Relaxed structures from a DFT study of a neutral Al atom on Ga's site in clean GaN(0001)-2×2 with Ga adatoms

They can include metastable forms and reference structures, such as a clean host or a free molecule. Learned potentials proposed many of the starting structures, and made any amorphous part.

A slab (AlB3F9Ga62H9N60), relaxed in r2SCAN+rVV10 with the first 45 atoms held:
144
Lattice="11.0051 0 0 -5.5026 9.5307 0 0 0 27.5" pbc="T T F"
F 0.544 0.077 6
F 2.546 1.078 6
F 7.915 2.021 6
F 6.047 3.254 6
F 8.049 4.255 6
F 2.412 5.198 6
F 0.545 6.431 6
F 2.546 7.432 6
F -3.091 8.375 6
B 1.834 0 6.457
B 7.337 3.177 6.457
B 1.834 6.354 6.457
H 7.337 0 6.987
H -0.917 1.588 6.987
H 4.586 1.588 6.987
H 1.834 3.177 6.987
H -0.917 4.765 6.987
H 4.585 4.765 6.987
H -3.668 6.354 6.987
H -0.917 7.942 6.987
H 4.585 7.942 6.987
N 1.834 0 7.997
N 7.337 0 7.997
N -0.917 1.588 7.997
N 4.586 1.588 7.997
N 1.834 3.177 7.997
N 7.337 3.177 7.997
N -0.917 4.765 7.997
N 4.585 4.765 7.997
N -3.668 6.354 7.997
N 1.834 6.354 7.997
N -0.917 7.942 7.997
N 4.585 7.942 7.997
Ga 3.668 0 8.635
Ga 9.171 0 8.635
Ga 0.917 1.588 8.635
Ga 6.42 1.588 8.635
Ga -1.834 3.177 8.635
Ga 3.668 3.177 8.635
Ga 0.917 4.765 8.635
Ga 6.42 4.765 8.635
Ga -1.834 6.354 8.635
Ga 3.668 6.354 8.635
Ga -4.585 7.942 8.635
Ga 0.917 7.942 8.635
N 3.675 0 10.579
N 9.17 0.001 10.571
N 0.914 1.594 10.575
N 6.417 1.583 10.579
N -1.828 3.177 10.579
N 3.668 3.177 10.571
N 0.915 4.759 10.579
N 6.416 4.771 10.575
N -1.834 6.355 10.571
N 3.675 6.353 10.579
N 0.913 7.948 10.575
N 6.417 7.937 10.579
Ga 1.833 0.003 11.214
Ga -0.914 1.59 11.229
Ga 4.586 1.587 11.229
Ga 1.832 3.174 11.23
Ga 7.335 3.179 11.214
Ga -0.916 4.764 11.228
Ga 4.589 4.766 11.23
Ga 1.833 6.356 11.213
Ga 7.334 6.351 11.229
Ga -0.914 7.944 11.23
Ga 4.586 7.941 11.228
Ga 1.831 9.528 11.23
N 1.832 0.006 13.162
N -0.911 1.587 13.17
N 4.585 1.59 13.168
N 1.833 3.171 13.171
N 7.333 3.182 13.163
N -0.918 4.767 13.167
N 4.591 4.763 13.171
N 7.335 6.348 13.17
N 1.831 6.36 13.161
N -0.912 7.942 13.171
N 4.585 7.944 13.168
N 1.832 9.526 13.171
Ga 3.666 0 13.809
Ga 9.169 0.003 13.81
Ga 0.918 1.587 13.836
Ga 6.421 1.59 13.809
Ga 3.668 3.178 13.814
Ga 9.168 3.175 13.805
Ga 0.921 4.767 13.805
Ga 6.42 4.764 13.836
Ga -1.836 6.356 13.81
Ga 3.665 6.352 13.805
Ga -4.582 7.944 13.805
Ga 0.918 7.941 13.836
N 9.168 0.006 15.743
N 6.423 1.589 15.746
N 3.667 3.18 15.749
N 9.167 3.172 15.74
N 0.923 4.766 15.741
N 3.665 6.349 15.74
N -1.838 6.359 15.743
N -4.579 7.943 15.74
N -1.836 9.528 15.746
N 0.917 1.588 15.802
N 6.42 4.765 15.802
N 0.917 7.942 15.803
Ga 7.352 0.027 16.412
Ga 4.586 1.588 16.407
Ga 10.058 1.589 16.411
Ga 1.849 3.204 16.412
Ga 7.352 3.15 16.412
Ga -0.917 4.765 16.386
Ga 4.555 4.766 16.411
Ga 1.849 6.328 16.411
Ga -3.654 6.381 16.412
Ga -0.948 7.943 16.412
Ga 4.586 7.942 16.386
Ga -3.653 9.504 16.412
N 4.586 1.588 18.282
N -0.917 4.765 18.256
N 4.586 7.942 18.256
N 7.354 0.025 18.382
N 10.06 1.589 18.382
N 1.847 3.204 18.381
N 7.354 3.152 18.381
N 4.556 4.768 18.381
N 1.848 6.329 18.383
N -3.654 6.379 18.382
N -0.947 7.94 18.381
N -3.656 9.504 18.381
Ga 0.918 1.589 18.696
Ga 6.419 4.764 18.696
Ga 0.917 7.943 18.696
Ga 3.675 0.011 19.147
Ga 6.407 1.589 19.147
Ga -1.819 3.201 19.133
Ga 3.675 3.166 19.146
Ga 0.889 4.767 19.134
Ga -1.821 6.329 19.133
Ga 3.682 6.379 19.133
Ga 6.391 7.942 19.134
Ga 3.684 9.507 19.133
Al 4.585 1.589 20.797
Ga -0.918 4.765 20.788
Ga 4.585 7.942 20.788

A slab (AlB3F9Ga62H9N60), relaxed in r2SCAN+rVV10 with the first 45 atoms held:
144
Lattice="11.0051 0 0 -5.5026 9.5307 0 0 0 27.5" pbc="T T F"
F 0.544 0.077 6
F 2.546 1.078 6
F 7.915 2.021 6
F 6.047 3.254 6
F 8.049 4.255 6
F 2.412 5.198 6
F 0.545 6.431 6
F 2.546 7.432 6
F -3.091 8.375 6
B 1.834 0 6.457
B 7.337 3.177 6.457
B 1.834 6.354 6.457
H 7.337 0 6.987
H -0.917 1.588 6.987
H 4.586 1.588 6.987
H 1.834 3.177 6.987
H -0.917 4.765 6.987
H 4.585 4.765 6.987
H -3.668 6.354 6.987
H -0.917 7.942 6.987
H 4.585 7.942 6.987
N 1.834 0 7.997
N 7.337 0 7.997
N -0.917 1.588 7.997
N 4.586 1.588 7.997
N 1.834 3.177 7.997
N 7.337 3.177 7.997
N -0.917 4.765 7.997
N 4.585 4.765 7.997
N -3.668 6.354 7.997
N 1.834 6.354 7.997
N -0.917 7.942 7.997
N 4.585 7.942 7.997
Ga 3.668 0 8.635
Ga 9.171 0 8.635
Ga 0.917 1.588 8.635
Ga 6.42 1.588 8.635
Ga -1.834 3.177 8.635
Ga 3.668 3.177 8.635
Ga 0.917 4.765 8.635
Ga 6.42 4.765 8.635
Ga -1.834 6.354 8.635
Ga 3.668 6.354 8.635
Ga -4.585 7.942 8.635
Ga 0.917 7.942 8.635
N 3.675 0 10.579
N 9.171 0.001 10.571
N 0.914 1.594 10.575
N 6.417 1.583 10.579
N -1.828 3.176 10.579
N 3.668 3.178 10.571
N 0.914 4.76 10.579
N 6.416 4.771 10.575
N -1.835 6.354 10.571
N 3.675 6.354 10.579
N 0.914 7.948 10.575
N 6.417 7.936 10.579
Ga 1.833 0.002 11.214
Ga -0.914 1.59 11.23
Ga 4.586 1.587 11.228
Ga 1.831 3.174 11.23
Ga 7.335 3.179 11.213
Ga -0.917 4.764 11.229
Ga 4.589 4.767 11.23
Ga 1.833 6.356 11.212
Ga 7.334 6.351 11.23
Ga -0.914 7.943 11.23
Ga 4.587 7.942 11.229
Ga 1.832 9.528 11.23
N 1.831 0.005 13.162
N -0.911 1.588 13.171
N 4.585 1.589 13.168
N 1.831 3.171 13.171
N 7.334 3.182 13.162
N -0.919 4.766 13.169
N 4.592 4.765 13.171
N 7.334 6.348 13.171
N 1.831 6.359 13.16
N -0.912 7.941 13.17
N 4.586 7.944 13.169
N 1.833 9.526 13.17
Ga 9.17 0.003 13.812
Ga 0.918 1.585 13.837
Ga 6.423 1.59 13.806
Ga 3.667 3.179 13.808
Ga 9.167 3.174 13.809
Ga 0.919 4.768 13.804
Ga 6.422 4.763 13.836
Ga -1.836 6.356 13.812
Ga 3.665 6.353 13.804
Ga -4.581 7.944 13.809
Ga 0.918 7.941 13.835
Ga -1.837 9.528 13.806
N 9.169 0.007 15.745
N 6.425 1.587 15.742
N 3.665 3.184 15.742
N 9.166 3.17 15.745
N 0.921 4.768 15.741
N -1.839 6.359 15.745
N 3.664 6.352 15.741
N -4.577 7.943 15.745
N -1.836 9.525 15.742
N 0.918 1.586 15.804
N 6.421 4.763 15.804
N 0.917 7.942 15.799
Ga 7.352 0.026 16.415
Ga 4.589 1.582 16.387
Ga 10.059 1.589 16.417
Ga 7.35 3.145 16.423
Ga 1.841 3.204 16.398
Ga -0.92 4.765 16.389
Ga 4.559 4.773 16.397
Ga 1.847 6.331 16.414
Ga -3.654 6.379 16.418
Ga -0.947 7.942 16.415
Ga 4.587 7.945 16.389
Ga -3.648 9.503 16.423
N 4.553 1.645 18.259
N -0.914 4.763 18.258
N 4.586 7.939 18.258
N 7.347 0.029 18.38
N 10.07 1.59 18.389
N 7.347 3.142 18.393
N 1.874 3.204 18.383
N 4.542 4.744 18.383
N 1.847 6.331 18.384
N -3.66 6.37 18.389
N -0.947 7.948 18.38
N -3.643 9.504 18.392
Ga 0.93 1.587 18.705
Ga 6.414 4.754 18.706
Ga 0.914 7.947 18.705
Al 3.68 3.157 18.946
Ga -1.824 3.198 19.137
Ga 0.891 4.768 19.139
Ga -1.818 6.334 19.134
Ga 3.679 6.378 19.139
Ga 6.396 7.944 19.138
Ga 3.678 9.507 19.133
Ga 3.699 0.029 19.189
Ga 6.379 1.577 19.189
Ga 4.527 1.689 20.797
Ga -0.921 4.763 20.789
Ga 4.588 7.944 20.788

A slab (AlB3F9Ga62H9N60), relaxed in r2SCAN+rVV10 with the first 45 atoms held:
144
Lattice="11.0051 0 0 -5.5026 9.5307 0 0 0 27.5" pbc="T T F"
F 0.544 0.077 6
F 2.546 1.078 6
F 7.915 2.021 6
F 6.047 3.254 6
F 8.049 4.255 6
F 2.412 5.198 6
F 0.545 6.431 6
F 2.546 7.432 6
F -3.091 8.375 6
B 1.834 0 6.457
B 7.337 3.177 6.457
B 1.834 6.354 6.457
H 7.337 0 6.987
H -0.917 1.588 6.987
H 4.586 1.588 6.987
H 1.834 3.177 6.987
H -0.917 4.765 6.987
H 4.585 4.765 6.987
H -3.668 6.354 6.987
H -0.917 7.942 6.987
H 4.585 7.942 6.987
N 1.834 0 7.997
N 7.337 0 7.997
N -0.917 1.588 7.997
N 4.586 1.588 7.997
N 1.834 3.177 7.997
N 7.337 3.177 7.997
N -0.917 4.765 7.997
N 4.585 4.765 7.997
N -3.668 6.354 7.997
N 1.834 6.354 7.997
N -0.917 7.942 7.997
N 4.585 7.942 7.997
Ga 3.668 0 8.635
Ga 9.171 0 8.635
Ga 0.917 1.588 8.635
Ga 6.42 1.588 8.635
Ga -1.834 3.177 8.635
Ga 3.668 3.177 8.635
Ga 0.917 4.765 8.635
Ga 6.42 4.765 8.635
Ga -1.834 6.354 8.635
Ga 3.668 6.354 8.635
Ga -4.585 7.942 8.635
Ga 0.917 7.942 8.635
N 3.675 0 10.579
N 9.171 0.001 10.571
N 0.914 1.594 10.575
N 6.417 1.583 10.579
N -1.828 3.177 10.579
N 3.668 3.178 10.571
N 0.915 4.76 10.579
N 6.416 4.771 10.575
N -1.835 6.354 10.571
N 3.675 6.353 10.579
N 0.914 7.948 10.575
N 6.417 7.936 10.579
Ga 1.833 0.002 11.213
Ga -0.914 1.59 11.23
Ga 4.586 1.587 11.229
Ga 1.831 3.174 11.23
Ga 7.335 3.179 11.213
Ga -0.916 4.764 11.229
Ga 4.589 4.767 11.23
Ga 1.833 6.356 11.213
Ga 7.334 6.351 11.23
Ga -0.914 7.944 11.23
Ga 4.586 7.941 11.229
Ga 1.831 9.528 11.23
N 1.831 0.005 13.161
N -0.912 1.587 13.17
N 4.585 1.59 13.168
N 1.832 3.172 13.17
N 7.334 3.182 13.162
N -0.918 4.766 13.168
N 4.591 4.764 13.171
N 7.335 6.348 13.17
N 1.831 6.359 13.162
N -0.911 7.941 13.17
N 4.585 7.944 13.169
N 1.832 9.525 13.17
Ga 9.17 0.003 13.811
Ga 0.918 1.587 13.836
Ga 6.423 1.59 13.806
Ga 3.667 3.179 13.811
Ga 9.168 3.175 13.806
Ga 0.921 4.767 13.806
Ga 6.421 4.764 13.836
Ga -1.836 6.356 13.811
Ga 3.665 6.352 13.806
Ga -4.582 7.944 13.806
Ga 0.918 7.941 13.836
Ga -1.837 9.529 13.806
N 9.168 0.006 15.745
N 6.426 1.589 15.741
N 3.665 3.183 15.745
N 9.167 3.171 15.742
N 0.924 4.766 15.742
N 3.665 6.349 15.742
N -1.837 6.359 15.744
N -4.579 7.943 15.742
N -1.838 9.525 15.742
N 0.917 1.588 15.802
N 6.42 4.765 15.803
N 0.917 7.942 15.804
Ga 7.351 0.027 16.414
Ga 4.586 1.588 16.387
Ga 10.057 1.589 16.413
Ga 1.849 3.205 16.413
Ga 7.352 3.15 16.413
Ga -0.917 4.765 16.387
Ga 4.555 4.766 16.413
Ga 1.849 6.328 16.414
Ga -3.653 6.38 16.414
Ga -0.947 7.943 16.413
Ga 4.586 7.942 16.387
Ga -3.652 9.503 16.414
N 4.586 1.588 18.256
N -0.917 4.765 18.256
N 4.586 7.942 18.256
N 1.826 0.014 18.383
N 7.355 0.026 18.385
N -0.9 1.589 18.383
N 1.826 3.163 18.383
N 7.355 3.151 18.385
N 4.554 4.763 18.385
N 1.848 6.325 18.385
N -3.655 6.383 18.385
N -0.949 7.945 18.385
Al 0.917 1.589 18.651
Ga 6.42 4.765 18.701
Ga 0.917 7.942 18.701
Ga 3.668 0.028 19.13
Ga 6.391 1.589 19.136
Ga 3.668 3.149 19.128
Ga -1.81 3.191 19.13
Ga 0.893 4.752 19.131
Ga -1.819 6.329 19.135
Ga 3.683 6.379 19.135
Ga 6.396 7.957 19.131
Ga 3.693 9.517 19.129
Ga 4.578 1.589 20.785
Ga -0.915 4.76 20.785
Ga 4.588 7.948 20.785

A slab (AlB3F9Ga62H9N60), relaxed in r2SCAN+rVV10 with the first 45 atoms held:
144
Lattice="11.0051 0 0 -5.5026 9.5307 0 0 0 27.5" pbc="T T F"
F 0.544 0.077 6
F 2.546 1.078 6
F 7.915 2.021 6
F 6.047 3.254 6
F 8.049 4.255 6
F 2.412 5.198 6
F 0.545 6.431 6
F 2.546 7.432 6
F -3.091 8.375 6
B 1.834 0 6.457
B 7.337 3.177 6.457
B 1.834 6.354 6.457
H 7.337 0 6.987
H -0.917 1.588 6.987
H 4.586 1.588 6.987
H 1.834 3.177 6.987
H -0.917 4.765 6.987
H 4.585 4.765 6.987
H -3.668 6.354 6.987
H -0.917 7.942 6.987
H 4.585 7.942 6.987
N 1.834 0 7.997
N 7.337 0 7.997
N -0.917 1.588 7.997
N 4.586 1.588 7.997
N 1.834 3.177 7.997
N 7.337 3.177 7.997
N -0.917 4.765 7.997
N 4.585 4.765 7.997
N -3.668 6.354 7.997
N 1.834 6.354 7.997
N -0.917 7.942 7.997
N 4.585 7.942 7.997
Ga 3.668 0 8.635
Ga 9.171 0 8.635
Ga 0.917 1.588 8.635
Ga 6.42 1.588 8.635
Ga -1.834 3.177 8.635
Ga 3.668 3.177 8.635
Ga 0.917 4.765 8.635
Ga 6.42 4.765 8.635
Ga -1.834 6.354 8.635
Ga 3.668 6.354 8.635
Ga -4.585 7.942 8.635
Ga 0.917 7.942 8.635
N 3.675 0 10.578
N 9.17 0.001 10.571
N 0.914 1.594 10.576
N 6.417 1.583 10.578
N -1.829 3.177 10.579
N 3.668 3.178 10.57
N 0.915 4.759 10.579
N 6.416 4.77 10.576
N -1.834 6.355 10.571
N 3.675 6.353 10.579
N 0.913 7.948 10.576
N 6.418 7.937 10.579
Ga 1.834 0.003 11.215
Ga -0.914 1.59 11.229
Ga 4.586 1.587 11.226
Ga 1.833 3.174 11.231
Ga 7.335 3.178 11.214
Ga -0.916 4.764 11.228
Ga 4.588 4.765 11.231
Ga 1.833 6.356 11.212
Ga 7.334 6.351 11.229
Ga -0.914 7.945 11.231
Ga 4.586 7.941 11.228
Ga 1.83 9.529 11.231
N 1.834 0.006 13.164
N -0.911 1.587 13.169
N 4.585 1.59 13.162
N 1.835 3.171 13.173
N 7.332 3.18 13.164
N -0.918 4.767 13.168
N 4.59 4.762 13.173
N 7.335 6.348 13.169
N 1.831 6.359 13.16
N -0.913 7.944 13.173
N 4.585 7.943 13.168
N 1.831 9.528 13.173
Ga 3.668 0.002 13.812
Ga 9.169 0.003 13.809
Ga 0.917 1.587 13.835
Ga 6.418 1.59 13.812
Ga 3.67 3.175 13.817
Ga 9.167 3.174 13.804
Ga 0.921 4.767 13.804
Ga 6.421 4.764 13.835
Ga -1.836 6.357 13.809
Ga 3.665 6.351 13.804
Ga -4.581 7.944 13.804
Ga 0.918 7.94 13.834
N 9.162 0.007 15.742
N 9.162 3.171 15.739
N 0.927 4.762 15.74
N 3.667 6.343 15.739
N -1.836 6.365 15.742
N -4.575 7.947 15.739
N 3.688 0.035 15.753
N 0.916 1.588 15.799
N 6.379 1.589 15.753
N 3.689 3.142 15.756
N 6.42 4.766 15.799
N 0.918 7.941 15.8
Ga 7.343 0.032 16.406
Al 4.586 1.588 16.384
Ga 10.057 1.589 16.41
Ga 7.343 3.145 16.406
Ga 1.858 3.199 16.406
Ga -0.917 4.765 16.384
Ga 4.555 4.755 16.405
Ga 1.85 6.326 16.41
Ga -3.653 6.382 16.411
Ga 4.586 7.942 16.384
Ga -0.948 7.953 16.406
Ga -3.644 9.509 16.406
N 4.586 1.588 18.204
N -0.917 4.765 18.253
N 4.586 7.942 18.253
N 7.352 0.025 18.377
N 10.059 1.589 18.381
N 1.848 3.203 18.377
N 7.352 3.152 18.377
N 4.556 4.766 18.377
N 1.849 6.329 18.382
N -3.654 6.379 18.382
N -0.946 7.941 18.377
N -3.654 9.505 18.377
Ga 0.918 1.588 18.695
Ga 6.419 4.765 18.694
Ga 0.917 7.943 18.694
Ga 3.686 0.03 19.113
Ga 6.385 1.589 19.114
Ga 3.686 3.147 19.112
Ga -1.821 3.201 19.131
Ga 0.89 4.765 19.132
Ga -1.819 6.331 19.131
Ga 3.683 6.377 19.131
Ga 6.392 7.943 19.132
Ga 3.681 9.507 19.13
Ga 4.585 1.589 20.762
Ga -0.918 4.765 20.785
Ga 4.585 7.942 20.785

A slab (AlB3F9Ga62H9N60), relaxed in r2SCAN+rVV10 with the first 45 atoms held:
144
Lattice="11.0051 0 0 -5.5026 9.5307 0 0 0 27.5" pbc="T T F"
F 0.544 0.077 6
F 2.546 1.078 6
F 7.915 2.021 6
F 6.047 3.254 6
F 8.049 4.255 6
F 2.412 5.198 6
F 0.545 6.431 6
F 2.546 7.432 6
F -3.091 8.375 6
B 1.834 0 6.457
B 7.337 3.177 6.457
B 1.834 6.354 6.457
H 7.337 0 6.987
H -0.917 1.588 6.987
H 4.586 1.588 6.987
H 1.834 3.177 6.987
H -0.917 4.765 6.987
H 4.585 4.765 6.987
H -3.668 6.354 6.987
H -0.917 7.942 6.987
H 4.585 7.942 6.987
N 1.834 0 7.997
N 7.337 0 7.997
N -0.917 1.588 7.997
N 4.586 1.588 7.997
N 1.834 3.177 7.997
N 7.337 3.177 7.997
N -0.917 4.765 7.997
N 4.585 4.765 7.997
N -3.668 6.354 7.997
N 1.834 6.354 7.997
N -0.917 7.942 7.997
N 4.585 7.942 7.997
Ga 3.668 0 8.635
Ga 9.171 0 8.635
Ga 0.917 1.588 8.635
Ga 6.42 1.588 8.635
Ga -1.834 3.177 8.635
Ga 3.668 3.177 8.635
Ga 0.917 4.765 8.635
Ga 6.42 4.765 8.635
Ga -1.834 6.354 8.635
Ga 3.668 6.354 8.635
Ga -4.585 7.942 8.635
Ga 0.917 7.942 8.635
N 3.674 0 10.579
N 9.171 0.001 10.571
N 0.913 1.594 10.574
N 6.417 1.583 10.579
N -1.828 3.176 10.579
N 3.668 3.178 10.57
N 0.915 4.76 10.578
N 6.416 4.771 10.575
N -1.834 6.354 10.571
N 3.674 6.353 10.579
N 0.914 7.948 10.575
N 6.418 7.937 10.579
Ga 1.832 0.004 11.215
Ga -0.913 1.59 11.231
Ga 4.586 1.588 11.229
Ga 1.831 3.174 11.228
Ga 7.335 3.179 11.212
Ga -0.915 4.764 11.229
Ga 4.588 4.766 11.231
Ga 1.832 6.355 11.214
Ga 7.334 6.351 11.23
Ga -0.914 7.943 11.229
Ga 4.586 7.941 11.228
Ga 1.831 9.528 11.23
N 1.83 0.007 13.164
N -0.909 1.587 13.173
N 4.583 1.592 13.17
N 1.832 3.171 13.165
N 7.333 3.182 13.16
N -0.915 4.766 13.17
N 4.59 4.763 13.172
N 7.335 6.348 13.17
N 1.83 6.357 13.163
N -0.911 7.941 13.169
N 4.585 7.944 13.167
N 1.832 9.525 13.17
Ga 9.17 0.002 13.81
Ga 0.92 1.59 13.841
Ga 6.423 1.591 13.805
Ga 3.664 3.179 13.815
Ga 9.167 3.175 13.804
Ga 0.922 4.764 13.811
Ga 6.42 4.763 13.836
Ga -1.835 6.356 13.81
Ga 3.666 6.352 13.805
Ga -4.582 7.944 13.805
Ga 0.918 7.94 13.835
Ga -1.837 9.528 13.804
N 9.17 0.009 15.744
N 6.421 1.59 15.74
N 9.166 3.172 15.738
N -1.834 6.355 15.743
N 3.666 6.35 15.739
N -4.578 7.947 15.741
N -1.837 9.524 15.738
N 0.939 1.626 15.815
N 3.621 3.183 15.753
N 0.946 4.728 15.75
N 6.414 4.764 15.801
N 0.919 7.937 15.802
Ga 7.351 0.027 16.412
Ga 4.577 1.594 16.381
Ga 10.063 1.593 16.408
Al 1.847 3.201 16.391
Ga 7.351 3.15 16.411
Ga -0.908 4.76 16.381
Ga 4.546 4.76 16.407
Ga 1.849 6.317 16.407
Ga -3.653 6.38 16.413
Ga -0.947 7.942 16.411
Ga 4.586 7.942 16.387
Ga -3.653 9.511 16.408
N 4.586 1.586 18.25
N -0.919 4.764 18.25
N 1.848 3.202 18.303
N 4.585 7.942 18.256
N 7.349 0.026 18.384
N 10.059 1.588 18.379
N 7.35 3.151 18.382
N 4.555 4.765 18.378
N 1.849 6.327 18.379
N -3.653 6.378 18.384
N -0.946 7.941 18.382
N -3.654 9.505 18.379
Ga 0.921 1.596 18.672
Ga 6.417 4.765 18.696
Ga 0.918 7.94 18.696
Ga 3.68 0.021 19.134
Ga 6.387 1.59 19.133
Ga -1.822 3.198 19.133
Ga 3.667 3.152 19.108
Ga 0.896 4.751 19.11
Ga -1.816 6.326 19.132
Ga 3.681 6.376 19.133
Ga 6.393 7.944 19.135
Ga 3.683 9.508 19.133
Ga 4.567 1.601 20.778
Ga -0.899 4.756 20.779
Ga 4.584 7.941 20.787

A slab (AlB3F9Ga62H9N60), relaxed in r2SCAN+rVV10 with the first 45 atoms held:
144
Lattice="11.0051 0 0 -5.5026 9.5307 0 0 0 27.5" pbc="T T F"
F 0.544 0.077 6
F 2.546 1.078 6
F 7.915 2.021 6
F 6.047 3.254 6
F 8.049 4.255 6
F 2.412 5.198 6
F 0.545 6.431 6
F 2.546 7.432 6
F -3.091 8.375 6
B 1.834 0 6.457
B 7.337 3.177 6.457
B 1.834 6.354 6.457
H 7.337 0 6.987
H -0.917 1.588 6.987
H 4.586 1.588 6.987
H 1.834 3.177 6.987
H -0.917 4.765 6.987
H 4.585 4.765 6.987
H -3.668 6.354 6.987
H -0.917 7.942 6.987
H 4.585 7.942 6.987
N 1.834 0 7.997
N 7.337 0 7.997
N -0.917 1.588 7.997
N 4.586 1.588 7.997
N 1.834 3.177 7.997
N 7.337 3.177 7.997
N -0.917 4.765 7.997
N 4.585 4.765 7.997
N -3.668 6.354 7.997
N 1.834 6.354 7.997
N -0.917 7.942 7.997
N 4.585 7.942 7.997
Ga 3.668 0 8.635
Ga 9.171 0 8.635
Ga 0.917 1.588 8.635
Ga 6.42 1.588 8.635
Ga -1.834 3.177 8.635
Ga 3.668 3.177 8.635
Ga 0.917 4.765 8.635
Ga 6.42 4.765 8.635
Ga -1.834 6.354 8.635
Ga 3.668 6.354 8.635
Ga -4.585 7.942 8.635
Ga 0.917 7.942 8.635
N 3.676 0.002 10.58
N 9.171 0.001 10.57
N 0.915 1.596 10.576
N 6.415 1.583 10.58
N -1.828 3.177 10.578
N 3.668 3.177 10.567
N 0.916 4.757 10.58
N 6.413 4.771 10.576
N -1.835 6.354 10.57
N 3.676 6.351 10.58
N 0.914 7.948 10.574
N 6.417 7.936 10.578
Ga 1.833 0.002 11.212
Ga -0.913 1.59 11.228
Ga 4.584 1.591 11.234
Ga 1.835 3.174 11.236
Ga 7.335 3.179 11.211
Ga -0.915 4.764 11.227
Ga 4.587 4.763 11.236
Ga 1.833 6.356 11.211
Ga 7.333 6.35 11.228
Ga -0.914 7.944 11.228
Ga 4.586 7.94 11.227
Ga 1.831 9.529 11.228
N 1.83 0.004 13.158
N -0.906 1.589 13.168
N 4.562 1.629 13.18
N 1.878 3.172 13.182
N 7.335 3.182 13.158
N 4.568 4.725 13.182
N -0.912 4.765 13.166
N 7.331 6.344 13.168
N 1.83 6.361 13.158
N -0.914 7.947 13.168
N 4.583 7.938 13.166
N 1.829 9.53 13.168
Ga 3.666 0.008 13.801
Ga 9.17 0.002 13.807
Ga 0.926 1.592 13.831
Ga 6.415 1.595 13.801
Al 3.667 3.179 13.799
Ga 9.168 3.175 13.803
Ga 0.929 4.762 13.8
Ga 6.412 4.759 13.831
Ga 3.665 6.342 13.8
Ga -1.836 6.356 13.807
Ga -4.582 7.943 13.803
Ga 0.917 7.942 13.833
N 9.168 0.006 15.74
N 6.425 1.59 15.736
N 3.665 3.183 15.684
N 9.168 3.172 15.737
N 0.923 4.766 15.736
N 3.664 6.349 15.735
N -1.837 6.359 15.74
N -4.58 7.942 15.737
N -1.838 9.526 15.736
N 0.918 1.589 15.796
N 6.419 4.765 15.797
N 0.917 7.943 15.798
Ga 7.351 0.028 16.407
Ga 4.581 1.596 16.371
Ga 10.058 1.589 16.407
Ga 1.858 3.204 16.394
Ga 7.353 3.15 16.406
Ga -0.916 4.765 16.382
Ga 4.55 4.758 16.394
Ga 1.849 6.328 16.406
Ga -3.654 6.38 16.408
Ga -0.948 7.944 16.407
Ga 4.585 7.941 16.382
Ga -3.654 9.504 16.406
N 4.583 1.592 18.242
N -0.917 4.766 18.251
N 4.585 7.943 18.251
N 7.351 0.026 18.378
N 10.059 1.589 18.378
N 1.852 3.204 18.367
N 7.351 3.153 18.377
N 4.553 4.763 18.366
N 1.848 6.33 18.377
N -3.655 6.379 18.379
N -0.947 7.943 18.378
N -3.655 9.506 18.377
Ga 0.919 1.591 18.688
Ga 6.416 4.765 18.688
Ga 0.917 7.943 18.694
Ga 3.682 0.027 19.125
Ga 6.389 1.59 19.126
Ga -1.821 3.201 19.13
Ga 3.681 3.155 19.124
Ga 0.891 4.764 19.126
Ga -1.82 6.33 19.13
Ga 3.682 6.375 19.125
Ga 6.392 7.943 19.131
Ga 3.682 9.507 19.13
Ga 4.582 1.592 20.778
Ga -0.913 4.764 20.783
Ga 4.584 7.938 20.782
